Relaxed crystal structures

Mg3SbP (P4/nmm), relaxed in r2SCAN+rVV10:
{"group": "P4/nmm", "origin": 2, "cell": {"a": 4.709, "c": 10.541}, "sites": [["Mg", "2a", 0.75, 0.25, 0], ["Mg", "4f", 0.75, 0.25, 0.3485], ["Sb", "2c", 0.25, 0.25, 0.1558], ["P", "2c", 0.25, 0.25, 0.571]]}

Mg3SbP (Pnma), relaxed in r2SCAN+rVV10:
{"group": "Pbnm", "cell": {"a": 6.893, "b": 6.805, "c": 9.859}, "sites": [["Sb", "4c", 0.9853, 0.0241, 0.25], ["P", "4b", 0.5, 0, 0], ["Mg", "4c", 0.1141, 0.4403, 0.25], ["Mg", "8d", 0.7312, 0.2682, 0.0745]]}

Mg3SbP (R-3), relaxed in r2SCAN+rVV10:
{"group": "R-3", "cell": {"a": 6.921, "c": 17.299}, "sites": [["Sb", "6c", 0, 0, 0.3759], ["P", "6c", 0, 0, 0.1405], ["Mg", "18f", 0.2909, 0.0345, 0.2464]]}

Mg3SbP (R3c), relaxed in r2SCAN+rVV10:
{"group": "R3c", "cell": {"a": 6.939, "c": 16.695}, "sites": [["P", "6a", 0, 0, 0], ["Sb", "6a", 0, 0, 0.2558], ["Mg", "18b", 0.0856, 0.3708, 0.0605]]}

Mg3SbP (Ibca), relaxed in r2SCAN+rVV10:
{"group": "Ibca", "cell": {"a": 12.594, "b": 12.543, "c": 12.761}, "sites": [["P", "8b", 0.25, 0.25, 0.25], ["P", "8c", 0.9733, 0, 0.25], ["Sb", "8d", 0.25, 0.9844, 0], ["Sb", "8e", 0, 0.25, 0.9812], ["Mg", "16f", 0.3814, 0.1417, 0.371], ["Mg", "16f", 0.3824, 0.3873, 0.1553], ["Mg", "16f", 0.1456, 0.3755, 0.373]]}

Mg3SbP (P63cm), relaxed in r2SCAN+rVV10:
{"group": "P6_3cm", "cell": {"a": 7.685, "c": 14.788}, "sites": [["Sb", "2a", 0, 0, 0.274], ["Sb", "4b", "1/3", "2/3", 0.252], ["P", "6c", 0.3331, 0, 0.0103], ["Mg", "6c", 0.3178, 0, 0.1767], ["Mg", "6c", 0.6512, 0, 0.3438], ["Mg", "2a", 0, 0, 0.4902], ["Mg", "4b", "1/3", "2/3", 0.0259]]}

Mg3SbP (P21/m), relaxed in r2SCAN+rVV10:
{"group": "P2_1/m", "cell": {"a": 7.614, "b": 4.323, "c": 6.854, "beta": 89.52}, "sites": [["P", "2e", 0.0758, 0.25, 0.241], ["Sb", "2e", 0.5933, 0.75, 0.2246], ["Mg", "2e", 0.7829, 0.25, 1.0093], ["Mg", "2e", 0.068, 0.25, 0.6337], ["Mg", "2e", 0.6039, 0.75, 0.6477]]}

Mg3SbP (R3m), relaxed in r2SCAN+rVV10:
{"group": "R3m", "cell": {"a": 4.442, "c": 22.223}, "sites": [["Sb", "3a", 0, 0, 0], ["P", "3a", 0, 0, 0.4973], ["Mg", "3a", 0, 0, 0.3861], ["Mg", "3a", 0, 0, 0.6083], ["Mg", "3a", 0, 0, 0.15]]}

Mg3SbP (Pba2), relaxed in r2SCAN+rVV10:
{"group": "Pba2", "cell": {"a": 12.668, "b": 12.687, "c": 12.482}, "sites": [["P", "2a", 0, 0, 0.98], ["P", "2b", 0, 0.5, 0.037], ["Sb", "2a", 0, 0, 0.4959], ["Sb", "2b", 0, 0.5, 0.5207], ["Sb", "4c", 0.2488, 0.7278, 0.0082], ["P", "4c", 0.7514, 0.2307, 0.5073], ["P", "4c", 0.249, -0.0049, 0.2583], ["Sb", "4c", 0.7638, 0.5069, 0.7651], ["Sb", "4c", 0.9798, 0.7584, 0.2533], ["P", "4c", 0.4785, 0.2526, 0.7569], ["Mg", "4c", 0.3714, 0.8886, 0.3837], ["Mg", "4c", 0.9099, 0.3883, 0.8911], ["Mg", "4c", 0.6221, 0.6189, 0.6325], ["Mg", "4c", 0.1175, 0.0834, 0.1252], ["Mg", "4c", 0.3782, 0.1201, 0.1592], ["Mg", "4c", 0.8827, 0.6559, 0.6453], ["Mg", "4c", 0.6143, 0.3679, 0.858], ["Mg", "4c", 0.1296, 0.8656, 0.3677], ["Mg", "4c", 0.1604, 0.1266, 0.3935], ["Mg", "4c", 0.6295, 0.6297, 0.8937], ["Mg", "4c", 0.8559, 0.3628, 0.623], ["Mg", "4c", 0.3571, 0.8793, 0.1217]]}

Mg3SbP (P21212), relaxed in r2SCAN+rVV10:
{"group": "P2_12_12", "cell": {"a": 8.874, "b": 8.981, "c": 12.6}, "sites": [["P", "2a", 0, 0, 0.0101], ["Sb", "2a", 0, 0, 0.5075], ["Sb", "2b", 0, 0.5, 0.9944], ["P", "2b", 0, 0.5, 0.4726], ["P", "4c", 0.2646, 0.2666, 0.7491], ["Sb", "4c", 0.2338, 0.7445, 0.7464], ["Mg", "4c", 0.0302, 0.2103, 0.8676], ["Mg", "4c", -0.0039, 0.2559, 0.1281], ["Mg", "4c", 0.0021, 0.2488, 0.3816], ["Mg", "4c", 0.2462, 0.0216, 0.6469], ["Mg", "4c", 0.291, -0.0179, 0.384], ["Mg", "4c", 0.2391, -0.0047, 0.1203]]}

Mg3SbP (Pba2), relaxed in HSE06+D3:
{"group": "Pba2", "cell": {"a": 12.458, "b": 12.511, "c": 12.268}, "sites": [["P", "2a", 0, 0, 0.98], ["P", "2b", 0, 0.5, 0.0426], ["Sb", "2a", 0, 0, 0.5036], ["Sb", "2b", 0, 0.5, 0.5192], ["Sb", "4c", 0.2488, 0.7261, 0.01], ["P", "4c", 0.7512, 0.233, 0.5096], ["P", "4c", 0.2472, -0.0067, 0.2613], ["Sb", "4c", 0.7713, 0.5108, 0.7729], ["Sb", "4c", 0.9801, 0.7611, 0.2525], ["P", "4c", 0.4789, 0.2543, 0.7582], ["Mg", "4c", 0.3717, 0.8858, 0.3839], ["Mg", "4c", 0.9167, 0.3864, 0.895], ["Mg", "4c", 0.6266, 0.6182, 0.6372], ["Mg", "4c", 0.1175, 0.0798, 0.1261], ["Mg", "4c", 0.377, 0.1198, 0.1649], ["Mg", "4c", 0.8844, 0.6582, 0.6451], ["Mg", "4c", 0.6164, 0.3695, 0.8565], ["Mg", "4c", 0.1284, 0.8643, 0.3722], ["Mg", "4c", 0.1595, 0.1247, 0.3965], ["Mg", "4c", 0.6292, 0.6309, 0.8974], ["Mg", "4c", 0.8554, 0.3645, 0.6261], ["Mg", "4c", 0.355, 0.8794, 0.1226]]}

Mg3SbP (P63cm), relaxed in HSE06+D3:
{"group": "P6_3cm", "cell": {"a": 7.569, "c": 14.583}, "sites": [["Sb", "2a", 0, 0, 0.274], ["Sb", "4b", "1/3", "2/3", 0.2498], ["P", "6c", 0.3331, 0, 0.0088], ["Mg", "6c", 0.3155, 0, 0.1753], ["Mg", "6c", 0.6491, 0, 0.3423], ["Mg", "2a", 0, 0, 0.4889], ["Mg", "4b", "1/3", "2/3", 0.0244]]}

Mg3SbP (C2/m), relaxed in r2SCAN+rVV10:
{"group": "C2/m", "cell": {"a": 14.276, "b": 4.539, "c": 7.735, "beta": 97.05}, "sites": [["Mg", "4i", 0.044, 0, 0.1991], ["Mg", "4i", 0.1751, 0, 0.6012], ["Mg", "4i", 0.3192, 0, 0.9558], ["Sb", "4i", 0.3782, 0, 0.6145], ["P", "4i", 0.1314, 0, 0.9136]]}

Mg3SbP (C2/m), relaxed in HSE06+D3:
{"group": "C2/m", "cell": {"a": 14.019, "b": 4.481, "c": 7.574, "beta": 96.56}, "sites": [["Mg", "4i", 0.0428, 0, 0.2025], ["Mg", "4i", 0.1767, 0, 0.6022], ["Mg", "4i", 0.3199, 0, 0.9544], ["Sb", "4i", 0.3812, 0, 0.6087], ["P", "4i", 0.1314, 0, 0.9154]]}
